Relaxed structures: amorphous Ge22P15Se32S31

A learned potential made each cell by melting and quenching, and DFT then relaxed it at 0 K.

A cell of the glass, with its volume free (Ge21P14S30Se31), relaxed in r2SCAN+rVV10:
96
Lattice="13.8028 0 0 0 13.8028 0 0 0 13.8028" pbc="T T T"
S 7.193 6.643 0.027
S 13.003 7.56 0.109
Ge 10.793 7.332 0.213
Ge 4.67 9.555 0.265
Ge 8.402 4.851 0.564
Ge 5.152 5.934 0.634
S 3.679 7.609 0.875
Se 2.834 10.947 0.889
P 13.617 4.299 1.012
Se 10.428 1.619 1.205
S 0.106 2.236 1.174
S 1.692 5.244 1.207
Se 6.94 13.664 1.187
S 12.338 10.87 1.305
P 7.06 1.981 1.52
Ge 9.617 13.061 1.524
Se 6.426 9.951 1.858
Ge 12.572 8.754 1.963
P 5.041 2.779 2.231
Se 2.719 0.265 2.422
Se 10.409 7.913 2.477
S 5.317 4.847 2.615
P 8.968 2.285 2.71
Se 8.852 4.538 2.891
Se 12.538 4.736 2.983
P 6.025 7.981 2.992
Ge 0.815 1.452 3.187
Se 0.38 8.432 3.629
Se 12.854 13.713 3.701
S 7.643 7.75 4.249
Se 0.376 11.869 4.222
Ge 3.922 0.309 4.436
Se 5.345 2.23 4.422
Se 4.194 8.488 4.377
Se 9.036 1.208 4.494
Ge 13.222 6.454 4.537
S 4.806 12.082 4.515
Se 1.19 3.243 4.702
S 10.855 11.027 5.261
Se 11.217 6.393 5.743
S 7.79 10.952 6.068
S 0.825 5.932 6.18
Ge 7.125 8.83 6.174
S 2.691 0.453 6.292
P 0.127 12.307 6.435
P 2.529 2.551 6.476
Se 8.075 4.024 6.505
S 5.235 6.115 6.528
P 4.872 8.22 6.478
Ge 5.887 12.044 6.468
P 12.031 11.113 6.791
Ge 12.747 5.025 7.24
S 1.61 10.999 7.194
S 6.331 0.272 7.285
Se 11.323 1.993 7.43
Se 12.584 9.029 7.494
Ge 7.153 5.868 7.675
S 8.325 7.777 7.73
Se 10.016 13.794 7.805
Se 0.967 2.353 8.19
Ge 9.517 3.296 8.252
S 4.875 11.178 8.276
S 2.07 8.323 8.582
P 0.559 9.859 8.673
P 11.264 12.106 8.706
S 2.881 5.488 9.017
Ge 5.564 13.104 9.192
S 13.075 13.034 9.29
S 9.94 5.098 9.558
Se 13.154 6.265 9.669
Ge 2.347 3.423 9.779
S 6.571 5.432 9.798
P 1.438 6.756 9.83
Se 4.545 2.498 9.882
Se 8.335 2.25 10.015
P 3.74 0.4 10.242
S 8.163 10.726 10.179
Se 7.585 12.817 10.552
P 8.238 4.482 10.694
S 2.134 11.175 10.888
Ge 0.008 11.861 11.125
S 12.525 10.089 11.399
Se 1.092 3.406 11.784
S 1.968 7.22 11.785
Se 5.269 9.588 11.832
Se 4.326 0.027 12.424
Ge 7.373 10.834 12.362
S 4.424 4.597 12.798
Ge 2.267 5.169 12.835
S 9.771 8.923 12.809
Ge 2.518 12.313 12.779
Se 10.28 12.748 12.876
Se 0.37 13.351 12.93
Ge 11.237 10.639 13.141
Se 10.435 5.144 13.229
S 7.385 3.007 13.529

A cell of the glass, with its volume free (Ge22P16S31Se32), relaxed in r2SCAN+rVV10:
101
Lattice="14.2039 0 0 0 14.2039 0 0 0 14.2039" pbc="T T T"
S 4.861 10.796 0.001
S 9.323 5.523 0.129
P 9.43 3.432 0.336
Se 5.48 6.251 0.285
Ge 5.976 12.698 0.424
Se 9.621 10.641 0.562
S 4.742 0.33 0.75
S 13.314 9.368 0.816
Se 2.316 7.397 1.026
Se 2.596 3.601 1.125
Se 13.052 5.637 1.172
Ge 1.107 1.707 1.369
Ge 11.881 0.054 1.647
Se 13.099 2.225 1.821
Ge 0.068 7.576 1.838
Se 10.017 2.741 2.225
S 6.96 12.435 2.417
P 8.024 0.076 2.549
Ge 6.171 6.39 2.535
S 7.671 8.046 2.525
S 13.398 12.631 2.657
S 2.436 11.473 2.895
S 2.138 0.903 3.235
Se 6.815 4.285 3.306
Se 11.018 8.272 3.325
Ge 1.087 13.181 3.524
Se 4.189 7.103 3.733
Se 9.748 13.594 3.949
S 0.343 7.701 4.03
Se 6.809 1.182 4.217
Se 12.028 4.842 4.395
Ge 8.91 7.866 4.38
Se 5.922 10.536 4.495
Ge 3.74 11.302 4.652
Ge 12.49 7.132 4.759
Se 3.664 4.097 5.515
Ge 6.714 5.239 5.476
S 4.089 13.434 5.516
Ge 8.483 0.409 5.672
Se 8.879 9.826 5.727
S 8.759 6.147 5.787
P 4.554 6.236 5.76
S 0.777 12.87 5.876
Se 13.274 1.745 6.246
Se 3.037 9.677 6.228
P 5.285 9.195 6.284
Ge 12.949 4.077 6.413
Se 9.512 2.243 6.802
S 12.463 7.91 6.846
P 2.502 13.531 6.773
S 0.533 5.316 7.001
S 7.475 13.134 7.033
S 6.691 3.74 7.159
P 2.378 1.478 7.394
S 11.208 13.142 7.414
Ge 11.435 1.144 7.642
P 4.579 3.772 7.59
S 4.44 1.626 7.81
Ge 7.926 9.468 7.885
S 5.835 10.3 8.008
P 13.29 6.403 8.143
S 11.818 4.84 8.195
S 3.029 12.365 8.402
Ge 9.187 12.846 8.401
Se 7.838 7.27 8.701
Se 9.449 10.653 9.228
Se 1.23 1.273 9.308
P 0.414 10.696 9.345
S 11.773 1.728 9.799
Se 12.636 9.673 9.825
S 8.85 0.145 10.015
Ge 2.12 13.441 10.174
Se 2.007 9.356 10.271
P 10.858 0.011 10.712
S 0.274 12.287 10.78
Ge 7.384 7.636 11.035
Se 7.008 5.237 11.212
S 12.62 6.657 11.517
S 3.949 13.26 11.463
S 5.538 8.749 11.68
P 12.619 8.776 11.942
P 7.488 11.169 11.932
S 3.919 2.504 11.981
Se 3.084 5.925 12.011
S 9.179 8.321 12.148
Ge 0.746 9.1 12.249
Se 0.138 3.555 12.31
P 9.567 10.533 12.637
Se 10.746 2.969 12.737
P 10.529 0.651 12.829
Se 7.381 13.236 12.855
Ge 2.417 3.786 12.98
Ge 3.542 0.555 13.089
Ge 13.807 5.694 13.15
P 1.576 7.043 13.167
P 6.541 9.727 13.378
Se 12.412 13.798 13.415
Ge 7.274 5.073 13.513
Se 1.276 0.282 13.615
S 7.437 2.896 14.087
Se 0.747 10.547 14.147

A cell of the glass, with its volume free (Ge22P14S31Se32), relaxed in r2SCAN+rVV10:
99
Lattice="14.3125 0 0 0 14.3125 0 0 0 14.3125" pbc="T T T"
S 6.129 7 0.549
Ge 12.139 13.372 0.494
S 11.242 11.337 0.586
S 14.282 2.735 0.669
Se 3.016 1.01 0.8
S 3.536 4.797 0.803
Se 0.156 13.34 0.928
Se 8.411 14.171 0.856
S 12.919 6.15 1.033
Ge 12.491 3.951 1.22
P 4.664 13.824 1.223
Ge 6.445 1.059 1.36
Se 4.166 9.553 1.536
P 5.416 5.236 1.632
Se 11.458 0.688 2.119
Ge 13.88 1.014 2.096
S 8.43 9.997 2.223
P 5.822 8.082 2.328
Ge 10.417 10.992 2.631
Se 8.882 6.198 2.949
P 12.574 6.327 3.12
S 4.756 6.472 3.245
S 6.608 2.191 3.276
S 11.455 9.143 3.407
Se 12.088 4.072 3.543
S 0.319 6.701 3.636
Ge 9.326 8.454 3.558
Ge 4.007 10.575 3.621
S 2.048 11.698 3.813
Se 0.276 1.274 4.294
Se 6.03 11.53 4.344
Se 10 12.534 4.372
Se 7.462 0.691 4.632
Se 3.528 0.397 4.723
Ge 12.102 1.165 4.72
P 12.176 13.039 4.958
S 3.183 8.971 5.124
Ge 8.267 6.133 5.231
Ge 5.531 13.666 5.302
P 1.818 10.467 5.479
S 14.194 9.864 5.624
Ge 14.253 7.493 5.669
P 4.488 2.213 5.787
Se 8.496 8.42 5.785
S 2.823 3.478 5.861
S 6.315 5.214 5.856
S 12.247 6.756 6.381
S 9.369 4.644 6.488
Se 11.718 2.033 6.949
S 2.464 11.713 6.996
S 12.352 12.565 6.982
Se 1.582 6.795 7.175
P 7.481 4.404 7.459
Se 5.608 13.721 7.707
P 4.77 1.496 7.972
Ge 2.217 3.293 8.026
Ge 11.494 0.029 8.071
S 0.086 3.842 8.337
P 12.442 6.13 8.378
S 9.231 14.179 8.375
Se 2.609 1.071 8.634
S 4.221 8.812 8.613
S 3.692 4.848 8.709
Se 7.381 6.304 8.795
P 0.324 5.899 8.87
Ge 2.624 10.39 8.876
Se 0.533 9.363 9.211
Se 11.793 8.056 9.448
S 7.993 11.371 9.408
S 12.688 0.563 9.865
P 9.052 13.088 10.165
Se 11.614 11.178 10.47
Se 3.525 11.858 10.482
Se 9.589 4.057 10.618
P 7.774 5.42 10.848
Ge 4.591 8.463 10.8
Se 6.347 3.656 10.922
Ge 4.209 4.665 10.873
Ge 13.805 10.446 11.052
Se 7.454 0.125 11.168
Se 6.927 8.635 11.213
P 6.899 10.915 11.192
Ge 12.551 13.181 11.302
Ge 12.198 7.422 11.737
S 0.278 12.371 11.84
S 12.887 5.291 11.886
S 3.787 6.647 11.852
Se 2.911 3.006 11.957
Se 3.343 10.107 12.039
Ge 10.745 4.942 12.511
Se 13.732 8.846 12.81
Se 10.116 7.216 12.875
Se 8.425 11.178 12.881
S 11.52 14.297 12.892
Ge 7.382 13.266 13.25
S 5.167 12.925 13.684
S 6.244 2.537 13.985
Ge 4.043 2.87 14.042
Se 10.559 3.36 14.244

A cell of the glass, with its volume free (Ge22P16S31Se32), relaxed in r2SCAN+rVV10:
101
Lattice="14.1908 0 0 0 14.1908 0 0 0 14.1908" pbc="T T T"
Ge 0.059 12.263 0.141
Ge 3.676 12.515 0.733
S 10.823 5.855 0.804
Ge 9.622 7.73 0.846
S 12.525 10.974 0.781
Se 1.911 10.97 0.914
Se 7.132 11.134 0.906
S 7.398 7.528 0.958
Se 13.958 0.108 1.328
S 7.357 0.668 1.601
S 10.747 2.563 1.744
S 7.74 4.339 2.124
S 10.31 13.354 2.303
Ge 9.951 4.561 2.403
Ge 6.68 12.873 2.486
Ge 9.295 1.099 2.631
S 13.522 7.645 2.687
Se 10.122 9.08 2.708
S 2.317 4.851 2.757
S 4.468 12.979 2.754
P 2.798 6.873 3.031
Ge 12.428 13.657 3.019
Se 5.05 2.185 3.515
S 1.549 1.855 3.84
Ge 11.527 7.635 3.919
Ge 7.118 3.266 3.993
P 0.888 7.7 4.026
S 6.915 9.981 4.031
Se 12.508 11.538 4.077
Ge 3.144 3.371 4.312
S 12.501 1.212 4.444
Se 10.783 5.435 4.491
Se 1.803 9.636 4.595
P 7.478 12.02 4.577
S 1.875 12.928 4.558
S 8.716 1.818 4.675
S 3.968 7.042 4.74
Ge 0.318 11.499 5.312
Se 7.051 5.069 5.48
P 1.603 0.63 5.566
Se 0.385 6.212 5.59
S 11.923 8.774 5.821
S 5.817 12.413 5.826
P 13.575 0.218 5.946
P 6.864 9.174 5.964
P 10.143 10.048 5.965
Ge 2.661 6.151 6.383
S 8.814 8.48 6.484
Se 3.166 3.872 6.631
P 6.803 11.07 7.259
Ge 7.559 4.037 7.527
P 10.599 13.181 7.485
Se 0.049 11.34 7.632
Se 13.083 1.484 7.733
Se 9.731 3.211 7.733
S 6.064 2.393 7.904
P 2.354 10.997 7.855
Se 10.649 10.938 8.048
Se 3.136 13.093 8.129
S 3.039 7.328 8.216
P 11.855 6.512 8.329
Se 8.569 13.686 8.411
S 5.403 10.223 8.522
Se 7.209 6.026 8.71
Se 13.712 7.887 8.662
P 12.182 13.935 8.994
Ge 9.197 1.557 9.372
Ge 1.306 6.527 9.442
Se 1.315 4.134 9.479
S 12.204 4.843 9.509
Se 10.518 7.859 9.688
Se 2.393 10.292 10.027
Ge 4.377 11.906 10
Ge 5.723 2.662 10.081
Se 11.223 1.075 10.526
Se 3.952 1.155 10.546
Ge 8.785 6.414 10.477
Se 4.982 4.843 10.679
P 13.621 11.459 10.932
Se 7.76 2.14 11.192
Se 11.333 11.747 11.391
P 11.991 5.669 11.466
S 1.579 6.806 11.657
Se 7.195 7.755 11.696
Ge 0.975 4.656 11.783
Se 9.861 4.755 11.814
S 13.853 9.594 11.954
S 0.329 12.914 12.195
S 13.092 4.169 12.545
S 4.994 10.167 12.533
S 6.323 13.397 12.734
Ge 4.696 0.765 12.751
Ge 4.264 4.288 12.852
Se 10.011 8.844 12.996
Ge 11.956 10.152 12.992
S 2.178 3.57 13.299
P 6.97 6.286 13.46
P 5.497 11.676 13.641
Se 5.669 2.651 13.826
S 2.9 0.143 13.903
Se 4.734 6.333 13.984

A cell of the glass, with its volume free (Ge22P14S31Se32), relaxed in r2SCAN+rVV10:
99
Lattice="14.0421 0 0 0 14.0421 0 0 0 14.0421" pbc="T T T"
S 10.741 2.215 0.125
P 6.125 7.351 0.071
Ge 7.204 13.018 0.141
Se 10.6 5.706 0.227
Ge 2.458 2.005 0.481
P 4.121 11.278 0.485
S 0.555 6.665 1.031
S 2.154 11.928 1.012
S 13.446 9.505 1.227
Se 5.123 13.205 1.249
Se 12.388 12.979 1.444
S 8.776 12.734 1.629
S 8.276 3.614 1.714
Ge 2.619 5.632 1.662
P 7.665 7.177 1.667
S 4.168 2.644 1.771
Se 7.489 9.484 1.808
Se 0.916 1.361 2.111
P 0.341 8.114 2.442
Ge 12.714 11.051 2.688
Se 2.513 8.778 2.798
P 9.733 4.012 3.238
S 6.445 6.659 3.328
Ge 2.548 2.625 3.364
Se 10.282 1.832 3.776
Se 10.61 10.627 3.769
Se 1.794 4.746 3.871
Se 9.7 7.368 3.944
S 13.492 7.802 4.135
Se 0.257 11.861 4.259
S 7.094 11.15 4.54
Ge 1.899 10.225 4.579
Se 3.743 11.789 4.588
S 8.401 4.306 4.871
P 7.9 6.386 4.923
S 3.273 1.345 5.044
S 12.372 4.625 5.084
S 13.398 0.901 5.218
P 10.857 8.942 5.254
Ge 11.839 2.481 5.428
P 5.383 10.764 5.639
Se 5.038 8.55 5.781
Se 7.573 0.694 6.027
Ge 7.675 12.427 6.331
Se 4.46 4.628 6.661
Se 1.317 9.406 6.692
Ge 3.293 2.585 6.892
P 9.673 9.774 7.06
S 9.687 11.918 7.088
Ge 11.684 4.864 7.191
Ge 0.252 0.832 7.273
S 1.591 13.074 7.329
S 5.831 11.703 7.446
Ge 3.381 8.68 7.537
S 11.268 2.686 7.602
S 9.91 6.169 7.628
S 8.06 8.926 7.673
Se 1.146 2.953 7.857
Ge 6.605 1.199 8.166
Se 4.261 1.059 8.429
Se 13.288 6.109 8.399
Se 11.508 9.672 8.415
P 14.014 12.114 8.376
Se 7.535 3.332 8.524
S 2.668 6.88 8.658
Ge 5.49 4.487 8.835
S 12.963 13.942 8.819
Ge 11.337 7.339 8.918
Se 4.2 9.911 9.387
S 6.112 6.436 9.737
Se 7.142 13.631 9.854
Ge 2.601 8.419 10.318
P 1.169 11.496 10.268
S 0.574 9.446 10.429
Se 4.006 3.746 10.53
Se 10.381 3.938 10.784
Se 10.257 0.271 10.89
S 10.786 7.615 11.052
P 8.161 1.166 11.182
Ge 4.789 5.789 11.458
S 0.129 12.428 11.832
Se 13.729 5.59 11.924
Se 13.689 1.979 12.004
Ge 11.314 2.099 11.992
Ge 11.357 5.694 12.029
Se 3.821 11.504 12.207
Se 3.212 7.381 12.32
S 7.171 11.439 12.605
S 2.858 0.851 12.696
S 7.613 7.912 12.653
Ge 2.035 12.798 13.003
S 7.344 0.99 13.081
P 13.796 3.857 13.4
Se 5.964 5.156 13.399
Se 10.605 10.131 13.547
S 1.898 4.048 13.628
Ge 8.326 9.804 13.654
P 9.318 3.784 13.927
Ge 10.45 12.652 13.955

A cell of the glass, with its volume free (Ge22P16S31Se32), relaxed in r2SCAN+rVV10:
101
Lattice="14.1194 0 0 0 14.1194 0 0 0 14.1194" pbc="T T T"
S 11.105 1.239 0.085
Ge 4.689 12.17 0.083
Se 11.865 6.923 0.217
Ge 7.463 8.021 0.166
Se 1.779 6.297 0.564
Se 12.069 11.757 0.641
Ge 1.577 3.916 0.784
S 2.581 12.041 0.776
Ge 10.32 13.364 0.804
Ge 2.354 9.814 0.878
S 8.553 6.099 1.173
S 9.507 9.233 1.154
Ge 12.731 5.052 1.429
Ge 3.967 6.67 1.413
P 10.086 7.366 1.533
S 4.222 8.896 1.721
Se 0.291 9.205 1.743
Se 7.085 1.53 1.869
S 5.983 11.981 1.893
S 10.957 3.945 2.238
Se 13.38 12.858 2.318
Se 3.476 0.814 2.849
Ge 5.668 13.984 2.86
S 1.262 3.655 2.978
Se 9.569 13.224 3.061
P 0.261 5.544 3.174
Se 4.297 5.718 3.611
Ge 13.348 10.429 3.625
Se 10.809 7.384 3.692
S 7.286 8.408 3.832
Ge 11.683 13.551 4.001
Ge 11.097 5.056 4.152
S 0.663 0.091 4.567
P 9.757 2.143 4.692
Ge 5.458 7.447 4.711
Se 12.019 1.639 4.777
P 2.775 0.161 4.94
S 6.21 2.804 4.933
S 6.296 13.246 4.869
Se 13.244 4.987 5.111
S 0.993 10.712 5.188
Se 3.937 9.179 5.294
S 9.784 4.065 5.662
P 8.179 8.272 5.761
S 11.958 12.241 5.81
Se 2.451 2.192 5.938
Ge 6.877 0.962 6.024
Ge 0.075 12.517 6.007
Se 9.186 0.88 6.521
Ge 4.634 2.754 6.541
Se 6.724 6.684 6.593
Se 7.572 10.22 6.871
Ge 5.258 9.954 7.052
S 4.227 4.792 7.309
Se 12.84 8.412 7.549
S 4.393 11.949 7.619
S 5.602 1.214 7.853
Se 0.654 13.65 7.991
S 13.296 4.776 8.508
Se 9.856 6.519 8.665
S 4.909 8.552 8.865
P 12.565 10.172 8.948
Ge 12.175 6.639 8.975
Se 10.503 11.102 8.963
Se 8.188 3.165 9.228
Se 1.727 9.921 9.197
Ge 3.373 4.356 9.348
S 1.578 2.989 9.51
S 2.086 6.156 9.749
P 4.857 11.864 9.691
Ge 1.234 12.195 9.777
P 3.844 9.88 9.995
Se 8.062 13.846 10.11
P 0.523 4.721 10.193
Ge 9.236 4.96 10.351
Se 3.28 13.163 10.605
P 8.652 1.614 10.793
P 10.868 1.967 10.752
Se 5.007 3.683 10.832
S 8.091 9.009 10.801
P 9.425 10.647 10.936
S 12.919 7.286 10.996
P 12.806 9.383 11.055
S 7.644 5.94 11.56
Se 10.966 4.039 11.739
Se 13.974 12.291 11.726
Se 13.736 0.525 12.034
P 4.218 9.035 12.077
S 11.088 10.043 12.09
P 8.811 7.558 12.235
P 11.468 0.459 12.264
S 7.825 2.336 12.618
Ge 3.531 4.768 12.567
Se 2.056 9.267 12.673
S 5.506 10.529 12.857
Se 5.129 0.047 13.022
S 8.609 12.823 13.602
Ge 7.288 0.514 13.851
S 3.111 2.782 13.906
S 13.652 3.767 13.972
Se 5.462 5.725 14.001
